Relaxed point defects in Y2SiO5 (C2/c)

Each is one defect in a periodic cell, named by the atoms that it adds and removes. Nearby atoms may have rearranged, and its site needn't be the most stable one. Unless it was free, the lattice is the bulk crystal's, which may come from another functional.

One interstitial Zn atom (O60Si12Y24Zn, charge +2), loosely relaxed in r2SCAN:
97
Lattice="-5.5571 0 8.8217 -7.2155 10.1085 -0.0011 -7.2155 -10.1085 -0.0011" pbc="T T T"
Y -7.899 -8.505 0.324
Y -7.831 -2.041 0.32
Y -7.859 5.011 0.261
O -3.329 -2.792 0.543
Zn -8.613 0.749 0.51
O -3.342 3.866 0.543
O -10.493 0.564 0.646
O -8.124 2.573 0.831
O -8.022 -4.159 0.889
O -8.039 9.43 0.92
O -6.672 6.725 1.238
O -6.641 -6.813 1.278
O -6.907 -0.013 1.273
Y -10.203 -4.214 1.471
O -9.9 -1.893 1.528
Y -2.977 -0.755 1.45
Y -10.384 2.829 1.52
O -9.84 4.953 1.541
O -5.201 -4.422 1.555
O -12.467 -0.954 1.571
O -2.677 1.493 1.573
O -5.239 2.31 1.569
Si -3.687 2.782 1.704
Si -10.894 6.22 1.686
Si -10.911 -0.617 1.762
Si -6.378 -0.645 2.725
O -7.231 4.731 2.719
Si -6.301 6.089 2.691
O -7.24 -2.036 2.767
O -4.793 -0.896 2.826
O -14.49 1.366 2.843
Si -13.543 2.692 2.758
O -11.947 -4.315 2.904
Y -7.024 -4.308 2.96
Y -14.29 -0.894 2.977
O -11.973 2.357 2.96
Y -7.056 2.495 2.957
O -10.503 -6.722 3.161
O -10.473 -0.049 3.216
O -10.5 6.796 3.159
O -9.186 2.8 3.441
O -9.14 -4.002 3.483
O -9.192 9.505 3.5
O -14.084 -3.023 3.857
O -6.902 0.37 3.88
O -14.032 3.741 3.901
Y -9.257 -8.438 4.106
Y -9.222 -1.749 4.121
Y -9.194 5.118 4.101
Y -10.656 -5.009 4.724
Y -10.622 1.73 4.722
Y -10.705 8.486 4.709
O -6.034 -3.893 4.962
O -6.093 2.822 4.957
O -13.296 -0.55 5.058
O -10.842 -9.438 5.31
O -10.816 -2.721 5.294
O -10.783 4.083 5.284
O -9.486 -6.748 5.68
O -9.487 -0.049 5.709
O -9.482 6.79 5.7
Y -12.962 -2.664 5.812
Y -12.917 4.146 5.845
Y -5.773 0.767 5.862
O -7.974 4.418 5.933
O -12.623 -4.912 5.98
O -7.996 -2.398 5.973
O -5.457 -1.491 5.978
O -15.219 1.04 5.998
O -12.606 1.851 6.004
Si -13.658 -6.183 6.1
Si -6.439 -2.81 6.108
Si -13.675 0.599 6.139
Si -9.047 -6.1 7.109
Si -16.271 -2.692 7.15
Si -9.062 0.619 7.128
O -9.903 2.038 7.104
O -9.968 -4.746 7.197
Y -9.814 -2.466 7.33
O -14.684 -2.395 7.296
O -17.202 -1.347 7.265
Y -17.094 0.918 7.31
O -7.491 0.854 7.34
O -14.685 4.296 7.282
Y -9.758 4.337 7.31
O -13.283 -6.79 7.57
O -13.235 6.708 7.571
O -13.327 0.091 7.686
O -11.945 -9.498 7.906
O -11.908 -2.84 7.865
O -11.875 3.934 7.921
O -16.748 -3.745 8.299
O -9.736 -0.283 8.318
O -16.818 3.004 8.281
Y -11.729 1.745 8.417
Y -11.951 -5.134 8.488
Y -12.022 8.451 8.523

One interstitial Zn atom (O60Si12Y24Zn), loosely relaxed in r2SCAN:
97
Lattice="-5.5571 0 8.8217 -7.2155 10.1085 -0.0011 -7.2155 -10.1085 -0.0011" pbc="T T T"
Y -7.929 -8.447 0.278
Y -7.877 -1.762 0.294
Y -7.94 5.018 0.26
O -3.223 3.843 0.533
O -3.262 -2.878 0.558
O -10.726 0.515 0.656
O -8.031 -4.003 0.895
O -8.04 2.758 0.876
O -8.055 9.484 0.883
O -6.333 -0.175 1.092
O -6.687 -6.745 1.229
O -6.724 6.683 1.186
Y -10.176 -4.187 1.42
Y -2.952 -0.799 1.399
Y -10.241 2.655 1.4
O -12.596 -1.121 1.484
O -5.258 2.435 1.505
O -9.917 4.846 1.529
O -5.241 -4.354 1.55
O -10.003 -1.906 1.569
O -2.724 1.455 1.552
Si -11.081 -0.66 1.734
Si -3.687 2.779 1.674
Si -10.897 6.155 1.701
Zn -8.603 0.456 2.157
Si -6.129 -0.663 2.64
Si -13.523 2.778 2.7
Si -6.307 6.149 2.666
O -11.961 -4.353 2.822
O -7.202 -1.913 2.8
O -14.48 1.45 2.814
O -7.285 4.838 2.833
Y -7.03 -4.194 2.949
O -4.612 -1.124 2.877
O -11.95 2.441 2.867
Y -14.254 -0.803 2.966
Y -6.973 2.641 2.973
O -10.522 -6.748 3.146
O -10.476 6.687 3.181
O -10.886 -0.177 3.284
O -9.173 -3.998 3.47
O -9.171 2.773 3.494
O -9.153 9.49 3.487
O -6.478 0.509 3.72
O -13.951 -2.888 3.81
O -13.992 3.836 3.843
Y -9.272 -8.443 4.097
Y -9.324 -1.749 4.069
Y -9.259 5.026 4.115
Y -10.725 -5.003 4.683
Y -10.728 1.735 4.699
Y -10.658 8.457 4.714
O -6.014 -3.841 4.942
O -13.349 -0.487 5.039
O -6.009 2.917 4.985
O -10.798 -9.463 5.308
O -10.833 -2.727 5.31
O -10.823 4.018 5.308
O -9.377 0.083 5.538
O -9.493 -6.685 5.602
O -9.432 6.762 5.65
Y -12.972 -2.556 5.838
Y -5.711 0.82 5.82
Y -12.953 4.193 5.836
O -8.038 -2.386 5.891
O -12.703 -4.804 5.97
O -5.492 -1.447 5.964
O -15.277 1.064 5.977
O -12.707 1.908 5.993
O -8.023 4.359 5.963
Si -13.676 -6.12 6.121
Si -6.476 -2.761 6.066
Si -13.734 0.627 6.153
Si -9.028 0.631 7.038
Si -9.087 -6.119 7.073
Si -16.286 -2.759 7.125
O -10.051 -4.796 7.219
O -17.266 -1.442 7.23
O -7.484 1.058 7.224
O -10.051 1.916 7.191
O -14.737 4.347 7.236
Y -9.789 -2.548 7.347
O -14.722 -2.389 7.299
Y -17.053 0.825 7.374
Y -9.812 4.199 7.353
O -13.33 6.751 7.539
O -13.27 -6.688 7.592
O -13.379 0.078 7.652
O -11.962 -9.465 7.885
O -11.926 -2.733 7.878
O -11.94 4.011 7.882
O -9.43 -0.477 8.153
O -16.768 2.925 8.211
O -16.751 -3.837 8.25
Y -12.028 -5.01 8.508
Y -12.031 1.735 8.489
Y -12.108 8.453 8.474

One interstitial Zn atom (O60Si12Y24Zn, charge -2), loosely relaxed in r2SCAN:
97
Lattice="-5.5571 0 8.8217 -7.2155 10.1085 -0.0011 -7.2155 -10.1085 -0.0011" pbc="T T T"
Y -8.054 -8.351 0.307
Y -7.971 -1.764 0.3
O -2.557 3.338 0.26
Y -8.006 5.14 0.338
O -10.408 0.409 0.542
O -3.193 -2.928 0.595
O -8.022 -4.028 0.932
O -8.06 2.719 0.896
O -8.097 9.588 0.876
Zn -5.445 4.43 1.069
O -6.671 -6.753 1.25
O -6.733 -0.089 1.205
Y -10.163 -4.349 1.521
O -5.251 -4.345 1.529
O -12.468 -0.966 1.51
Y -2.979 -0.786 1.481
O -5.186 2.168 1.539
Y -10.15 2.501 1.463
Si -3.619 2.874 1.505
O -7.069 7.012 1.49
O -9.95 -1.999 1.582
O -9.95 4.784 1.615
Si -10.893 -0.657 1.681
Si -10.904 6.118 1.724
O -2.765 1.403 1.768
Si -6.321 -0.566 2.713
Si -13.511 2.758 2.721
Si -6.365 6.124 2.744
O -7.285 -1.897 2.896
O -4.769 -1.001 2.873
Y -14.281 -0.909 2.932
O -14.502 1.462 2.873
O -11.948 2.353 2.861
Y -7.003 2.713 2.928
O -10.331 -6.528 2.958
Y -7.002 -4.17 2.982
O -11.935 -4.073 3.026
O -10.498 -0.048 3.143
O -10.574 6.693 3.209
O -7.379 4.933 3.317
O -9.17 2.689 3.507
O -9.182 9.419 3.518
O -9.113 -3.991 3.565
O -6.719 0.563 3.814
O -13.92 -2.83 3.948
O -13.88 3.87 3.86
Y -9.312 -8.437 4.027
Y -9.274 -1.744 4.108
Y -9.341 5.014 4.187
Y -10.726 -4.979 4.71
Y -10.729 1.691 4.713
Y -10.744 8.456 4.722
O -13.185 -0.396 4.911
O -5.854 3.008 4.872
O -5.957 -3.792 4.984
O -10.806 -9.472 5.307
O -10.77 -2.721 5.387
O -10.784 3.923 5.394
O -9.503 -6.725 5.626
O -9.482 -0.018 5.626
O -9.504 6.757 5.67
Y -12.919 -2.472 5.847
Y -5.702 0.93 5.861
O -15.26 0.967 5.927
Y -12.887 4.222 5.912
O -12.691 -4.739 6.04
O -8.013 -2.406 5.99
O -5.518 -1.376 5.998
O -12.737 1.96 6.005
O -7.956 4.27 6.012
Si -13.583 -6.11 6.063
Si -6.439 -2.728 6.119
Si -13.689 0.624 6.072
Si -9.067 -6.159 7.096
Si -16.279 -2.786 7.134
Si -9.077 0.564 7.091
O -14.726 -2.343 7.233
O -7.527 0.987 7.203
O -10.104 1.837 7.232
O -14.726 4.362 7.229
O -10.043 -4.845 7.273
O -17.285 -1.487 7.298
O -13.048 -6.82 7.435
Y -9.792 -2.588 7.409
Y -17.022 0.79 7.363
O -13.276 -0.013 7.524
Y -9.649 4.055 7.457
O -13.226 6.782 7.579
O -11.939 -9.45 7.906
O -11.919 3.995 7.929
O -11.924 -2.731 7.96
O -9.473 -0.51 8.246
O -16.675 2.858 8.239
O -16.582 -3.916 8.255
Y -12.051 -5.03 8.516
Y -12.078 1.68 8.525
Y -12.114 8.56 8.539

One interstitial Zn atom (O60Si12Y24Zn, charge -1, atomic moments summing to 0.7 μB), loosely relaxed in r2SCAN:
97
Lattice="-5.5571 0 8.8217 -7.2155 10.1085 -0.0011 -7.2155 -10.1085 -0.0011" pbc="T T T"
Y -8.044 -8.365 0.298
Y -7.979 -1.759 0.313
O -2.663 3.358 0.304
Y -8.029 5.126 0.314
O -10.394 0.396 0.541
O -3.168 -2.961 0.58
O -8.047 -4.03 0.935
O -8.031 2.737 0.899
O -8.085 9.569 0.896
Zn -5.448 4.427 0.995
O -6.688 -6.754 1.245
O -6.743 -0.052 1.224
Y -10.185 -4.335 1.528
O -5.251 -4.343 1.532
O -12.47 -0.96 1.527
Y -2.961 -0.834 1.489
O -5.153 2.185 1.474
Y -10.142 2.483 1.458
O -6.977 6.947 1.464
O -9.961 -2.007 1.592
Si -3.595 2.783 1.567
O -9.945 4.771 1.625
Si -10.892 -0.657 1.688
Si -10.902 6.107 1.723
O -2.721 1.374 1.803
Si -6.317 -0.581 2.712
Si -13.504 2.767 2.715
O -11.941 2.363 2.849
Si -6.385 6.228 2.836
O -7.294 -1.9 2.878
O -4.764 -1.013 2.865
Y -14.273 -0.839 2.946
O -14.497 1.472 2.888
Y -7.013 2.632 2.94
O -10.389 -6.537 2.967
Y -7.015 -4.17 2.979
O -11.984 -4.046 3.053
O -10.481 -0.04 3.143
O -7.321 4.905 3.151
O -10.542 6.702 3.193
O -9.147 2.684 3.503
O -9.177 9.419 3.528
O -9.132 -4.001 3.561
O -6.702 0.539 3.83
O -13.88 3.876 3.851
O -14.042 -2.804 4.005
Y -9.296 -8.455 4.075
Y -9.281 -1.747 4.116
Y -9.299 5.017 4.155
Y -10.729 -4.97 4.731
Y -10.726 1.686 4.706
Y -10.738 8.448 4.729
O -13.156 -0.388 4.909
O -5.864 3 4.875
O -5.959 -3.78 4.981
O -10.807 -9.477 5.322
O -10.778 -2.721 5.394
O -10.775 3.941 5.356
O -9.502 -6.722 5.624
O -9.48 -0.018 5.634
O -9.51 6.736 5.673
Y -12.914 -2.455 5.882
Y -5.7 0.92 5.88
O -15.247 0.961 5.93
Y -12.894 4.233 5.882
O -12.7 -4.733 6.028
O -8.017 -2.4 5.988
O -5.513 -1.377 6.012
O -12.729 1.966 6.012
O -7.959 4.286 5.96
Si -13.589 -6.107 6.059
Si -6.443 -2.725 6.125
Si -13.675 0.625 6.072
Si -9.071 -6.155 7.095
Si -16.276 -2.787 7.127
Si -9.079 0.57 7.098
O -14.726 -2.339 7.239
O -7.531 1.002 7.219
O -10.1 1.854 7.22
O -14.73 4.377 7.228
O -10.055 -4.845 7.265
O -17.287 -1.493 7.297
Y -9.793 -2.579 7.411
Y -17.014 0.789 7.372
Y -9.66 4.085 7.388
O -13.099 -6.793 7.457
O -13.265 -0.026 7.518
O -13.237 6.784 7.588
O -11.932 -9.44 7.917
O -11.921 3.996 7.891
O -11.929 -2.724 7.968
O -16.571 -3.921 8.248
O -16.663 2.86 8.241
O -9.472 -0.498 8.262
Y -12.066 -5.017 8.522
Y -12.084 1.669 8.486
Y -12.106 8.558 8.546

One interstitial Zn atom (O60Si12Y24Zn, charge +1, atomic moments summing to 0.7 μB), loosely relaxed in r2SCAN:
97
Lattice="-5.5571 0 8.8217 -7.2155 10.1085 -0.0011 -7.2155 -10.1085 -0.0011" pbc="T T T"
Y -7.919 -8.48 0.296
Y -7.849 -1.948 0.338
Y -7.902 5.013 0.262
O -3.292 3.862 0.527
O -3.313 -2.826 0.556
O -10.642 0.572 0.643
O -8.112 2.591 0.823
O -8.027 -4.111 0.895
Zn -8.567 0.672 0.894
O -8.051 9.454 0.915
O -6.485 -0.102 1.134
O -6.689 6.692 1.207
O -6.669 -6.785 1.259
Y -2.972 -0.773 1.436
Y -10.196 -4.2 1.457
O -12.543 -1.01 1.544
Y -10.392 2.772 1.493
O -9.877 4.907 1.527
O -5.22 -4.402 1.564
O -9.994 -1.916 1.566
O -2.72 1.479 1.558
O -5.263 2.406 1.553
Si -10.995 -0.618 1.749
Si -3.694 2.796 1.688
Si -10.898 6.193 1.698
O -7.229 -1.972 2.745
Si -6.242 -0.655 2.663
Si -13.567 2.739 2.743
Si -6.308 6.104 2.677
O -14.509 1.409 2.839
O -7.27 4.768 2.762
O -11.959 -4.346 2.871
O -4.693 -1.02 2.895
Y -7.033 -4.242 2.96
Y -14.275 -0.841 2.996
O -11.998 2.41 2.951
Y -7.064 2.52 2.963
O -10.491 -6.713 3.143
O -10.677 -0.079 3.25
O -10.481 6.738 3.175
O -9.21 2.796 3.449
O -9.153 -3.979 3.479
O -9.174 9.5 3.506
O -14.023 -2.962 3.829
O -6.737 0.42 3.781
O -14.05 3.794 3.882
Y -9.277 -8.432 4.105
Y -9.256 -1.701 4.055
Y -9.225 5.073 4.109
Y -10.679 -4.986 4.703
Y -10.672 1.734 4.718
Y -10.679 8.467 4.723
O -6.028 -3.872 4.961
O -6.072 2.848 4.96
O -13.342 -0.521 5.116
O -10.827 -9.446 5.31
O -10.817 -2.691 5.284
O -10.809 4.058 5.298
O -9.501 -6.709 5.645
O -9.395 0.048 5.601
O -9.455 6.768 5.689
Y -12.96 -2.628 5.825
Y -5.749 0.776 5.824
Y -12.939 4.166 5.837
O -8.012 -2.372 5.919
O -7.992 4.388 5.942
O -12.654 -4.873 5.958
O -5.464 -1.48 5.984
O -15.26 1.08 5.991
O -12.651 1.87 6.039
Si -13.661 -6.163 6.102
Si -6.461 -2.786 6.094
Si -13.729 0.624 6.202
Si -9.072 -6.1 7.091
Si -16.272 -2.715 7.146
Si -9.024 0.636 7.072
O -9.955 1.997 7.141
O -10.001 -4.752 7.2
O -17.225 -1.383 7.245
Y -9.798 -2.495 7.325
O -14.694 -2.394 7.303
Y -17.085 0.888 7.347
O -7.467 0.969 7.277
O -14.712 4.313 7.261
Y -9.777 4.299 7.321
O -13.267 -6.736 7.577
O -13.307 6.734 7.572
O -13.431 0.15 7.76
O -11.962 -9.486 7.894
O -11.914 -2.793 7.864
O -11.909 3.977 7.906
O -9.561 -0.387 8.217
O -16.749 -3.776 8.284
O -16.822 2.992 8.253
Y -11.824 1.754 8.426
Y -11.98 -5.078 8.496
Y -12.061 8.455 8.513
